Relaxed structures from a DFT study of these cases:
- diethyl disulfide adsorbed on bare TiN(100)
- the reaction Et2S2 → C2H5S* + C2H5S* (Et2S2 = diethyl disulfide) on bare TiN(100)

They can include metastable forms and reference structures, such as a clean host or a free molecule. Learned potentials proposed many of the starting structures, and made any amorphous part.

A slab (C4H10N52S2Ti52), relaxed in r2SCAN+rVV10 with the first 52 atoms held:
120
Lattice="10.77 0 0 0 10.77 0 0 0 27.5" pbc="T T F"
N 0 0 6
Ti 2.071 0.414 6
N 4.142 0.828 6
Ti 6.214 1.243 6
N 8.285 1.657 6
Ti 10.356 2.071 6
N 1.657 2.485 6
Ti 3.728 2.9 6
N 5.799 3.314 6
Ti 7.87 3.728 6
N 9.942 4.142 6
Ti 1.243 4.557 6
N 3.314 4.971 6
Ti 5.385 5.385 6
N 7.456 5.799 6
Ti 9.527 6.214 6
N 0.828 6.628 6
Ti 2.9 7.042 6
N 4.971 7.456 6
Ti 7.042 7.87 6
N 9.113 8.285 6
Ti 0.414 8.699 6
N 2.485 9.113 6
Ti 4.557 9.527 6
N 6.628 9.942 6
Ti 8.699 10.356 6
Ti 0 0 8.112
N 2.071 0.414 8.112
Ti 4.142 0.828 8.112
N 6.214 1.243 8.112
Ti 8.285 1.657 8.112
N 10.356 2.071 8.112
Ti 1.657 2.485 8.112
N 3.728 2.9 8.112
Ti 5.799 3.314 8.112
N 7.87 3.728 8.112
Ti 9.942 4.142 8.112
N 1.243 4.557 8.112
Ti 3.314 4.971 8.112
N 5.385 5.385 8.112
Ti 7.456 5.799 8.112
N 9.527 6.214 8.112
Ti 0.828 6.628 8.112
N 2.9 7.042 8.112
Ti 4.971 7.456 8.112
N 7.042 7.87 8.112
Ti 9.113 8.285 8.112
N 0.414 8.699 8.112
Ti 2.485 9.113 8.112
N 4.557 9.527 8.112
Ti 6.628 9.942 8.112
N 8.699 10.356 8.112
Ti 2.075 0.412 10.219
N 4.144 0.833 10.241
Ti 6.214 1.246 10.234
N 8.284 1.653 10.244
Ti 10.352 2.065 10.227
N 1.654 2.484 10.237
Ti 3.724 2.917 10.243
N 5.794 3.317 10.248
Ti 7.859 3.737 10.223
N 9.936 4.146 10.24
Ti 1.247 4.567 10.212
Ti 5.369 5.383 10.239
N 7.457 5.801 10.246
Ti 9.54 6.241 10.249
Ti 2.884 7.031 10.211
N 4.975 7.458 10.242
Ti 7.073 7.87 10.216
Ti 0.398 8.681 10.23
N 2.485 9.112 10.241
Ti 4.568 9.53 10.231
N 6.633 9.941 10.248
Ti 8.706 10.327 10.231
N 0.002 10.764 10.244
N 3.308 4.974 10.27
N 0.83 6.625 10.273
N 9.118 8.282 10.265
Ti 4.149 0.827 12.239
Ti 8.279 1.662 12.237
Ti 1.655 2.471 12.231
Ti 5.784 3.326 12.25
Ti 9.937 4.133 12.226
Ti 7.457 5.802 12.25
Ti 4.972 7.459 12.227
Ti 2.497 9.127 12.229
Ti 0.001 10.766 12.24
N 1.203 4.499 12.253
N 2.934 7.093 12.266
N 7.025 7.858 12.308
Ti 6.64 9.932 12.256
N 8.706 10.375 12.347
N 2.075 0.413 12.385
N 6.214 1.246 12.391
N 10.351 2.065 12.387
N 3.719 2.903 12.401
N 7.864 3.727 12.387
Ti 3.274 4.992 12.372
N 5.376 5.394 12.395
N 9.539 6.2 12.389
Ti 0.858 6.623 12.375
N 0.436 8.699 12.364
N 4.565 9.531 12.391
Ti 9.126 8.283 12.465
S 2.108 5.913 14.569
H 7.297 6.568 14.642
H 0.288 4.345 14.723
H 2.367 2.926 14.839
S 8.784 8.45 14.848
H 8.948 6.057 15.068
C 8.168 6.791 15.288
C 1.121 4.614 15.386
C 1.926 3.376 15.736
H 1.304 2.627 16.231
H 0.682 5.06 16.281
H 2.758 3.627 16.396
C 7.737 6.704 16.742
H 7.351 5.708 16.971
H 6.957 7.435 16.959
H 8.581 6.908 17.401

A slab (C4H10N52S2Ti52), relaxed in r2SCAN+rVV10 with the first 52 atoms held:
120
Lattice="10.77 0 0 0 10.77 0 0 0 27.5" pbc="T T F"
N 0 0 6
Ti 2.071 0.414 6
N 4.142 0.828 6
Ti 6.214 1.243 6
N 8.285 1.657 6
Ti 10.356 2.071 6
N 1.657 2.485 6
Ti 3.728 2.9 6
N 5.799 3.314 6
Ti 7.87 3.728 6
N 9.942 4.142 6
Ti 1.243 4.557 6
N 3.314 4.971 6
Ti 5.385 5.385 6
N 7.456 5.799 6
Ti 9.527 6.214 6
N 0.828 6.628 6
Ti 2.9 7.042 6
N 4.971 7.456 6
Ti 7.042 7.87 6
N 9.113 8.285 6
Ti 0.414 8.699 6
N 2.485 9.113 6
Ti 4.557 9.527 6
N 6.628 9.942 6
Ti 8.699 10.356 6
Ti 0 0 8.112
N 2.071 0.414 8.112
Ti 4.142 0.828 8.112
N 6.214 1.243 8.112
Ti 8.285 1.657 8.112
N 10.356 2.071 8.112
Ti 1.657 2.485 8.112
N 3.728 2.9 8.112
Ti 5.799 3.314 8.112
N 7.87 3.728 8.112
Ti 9.942 4.142 8.112
N 1.243 4.557 8.112
Ti 3.314 4.971 8.112
N 5.385 5.385 8.112
Ti 7.456 5.799 8.112
N 9.527 6.214 8.112
Ti 0.828 6.628 8.112
N 2.9 7.042 8.112
Ti 4.971 7.456 8.112
N 7.042 7.87 8.112
Ti 9.113 8.285 8.112
N 0.414 8.699 8.112
Ti 2.485 9.113 8.112
N 4.557 9.527 8.112
Ti 6.628 9.942 8.112
N 8.699 10.356 8.112
Ti 2.058 0.413 10.243
N 4.139 0.833 10.247
Ti 6.208 1.264 10.237
N 8.284 1.657 10.242
Ti 10.36 2.05 10.237
N 1.659 2.48 10.246
Ti 3.742 2.902 10.245
Ti 7.861 3.746 10.213
N 9.941 4.139 10.241
Ti 1.24 4.543 10.213
N 3.315 4.97 10.238
Ti 5.401 5.379 10.216
Ti 9.51 6.228 10.248
N 0.825 6.622 10.24
Ti 2.9 7.041 10.227
N 4.974 7.461 10.238
Ti 7.06 7.856 10.247
Ti 0.398 8.703 10.214
N 2.485 9.114 10.238
Ti 4.56 9.54 10.213
N 6.629 9.943 10.241
Ti 8.708 10.337 10.212
N 5.802 3.321 10.271
N 7.457 5.801 10.275
N 9.114 8.283 10.275
N 10.767 10.763 10.271
Ti 4.152 0.846 12.249
Ti 8.283 1.657 12.232
Ti 1.647 2.466 12.248
Ti 9.954 4.14 12.233
Ti 3.302 4.967 12.23
Ti 0.832 6.621 12.229
Ti 4.968 7.464 12.227
Ti 2.496 9.115 12.227
Ti 6.617 9.941 12.232
N 7.922 3.699 12.265
N 5.331 5.425 12.261
N 0.469 8.66 12.26
N 8.648 10.385 12.264
N 2.069 0.405 12.406
N 6.215 1.254 12.395
N 10.354 2.06 12.395
N 3.73 2.907 12.404
Ti 5.824 3.354 12.374
N 1.244 4.548 12.382
Ti 7.455 5.785 12.381
N 9.534 6.21 12.412
N 2.9 7.042 12.387
N 7.036 7.874 12.413
Ti 9.119 8.299 12.387
N 4.555 9.535 12.381
Ti 10.745 10.733 12.37
S 6.761 4.496 14.57
S 9.795 9.574 14.569
H 5.059 6.183 14.76
H 1.163 8.496 14.762
H 3.841 3.999 15.044
H 10.233 6.665 15.106
C 5.441 5.408 15.436
C 0.314 8.63 15.446
C 4.306 4.508 15.895
C 10.584 7.282 15.938
H 5.902 5.919 16.284
H 0.663 9.246 16.278
H 3.537 5.083 16.418
H 0.606 6.74 16.463
H 4.674 3.731 16.568
H 9.743 7.406 16.622
